Relaxed surfaces of As2Te2Se (R-3m)

Miller indices refer to the conventional cell with roughly a = 4.0 Å, c = 31.2 Å. A slab's termination, or an adsorbate's site, needn't be the most stable one. Unless it was free, the lattice is the bulk crystal's, which may come from another functional.

A (0001) slab (6 As, 3 Se and 6 Te atoms), relaxed in r2SCAN+rVV10 with the first 5 atoms held:
15
Lattice="3.954 0 0 -1.977 3.4243 0 0 0 40.5257" pbc="T T F"
Te 0 2.283 16.978
As 0 0 18.593
Se 1.977 1.141 20.263
As 0 2.283 21.932
Te 0 0 23.548
Te 0 0 7.116
As 1.977 1.141 8.728
Se 0 2.283 10.398
As 0 0 12.061
Te 1.977 1.141 13.684
Te 1.977 1.141 26.842
As 0 2.283 28.465
Se 0 0 30.128
As 1.977 1.141 31.797
Te 0 2.283 33.409
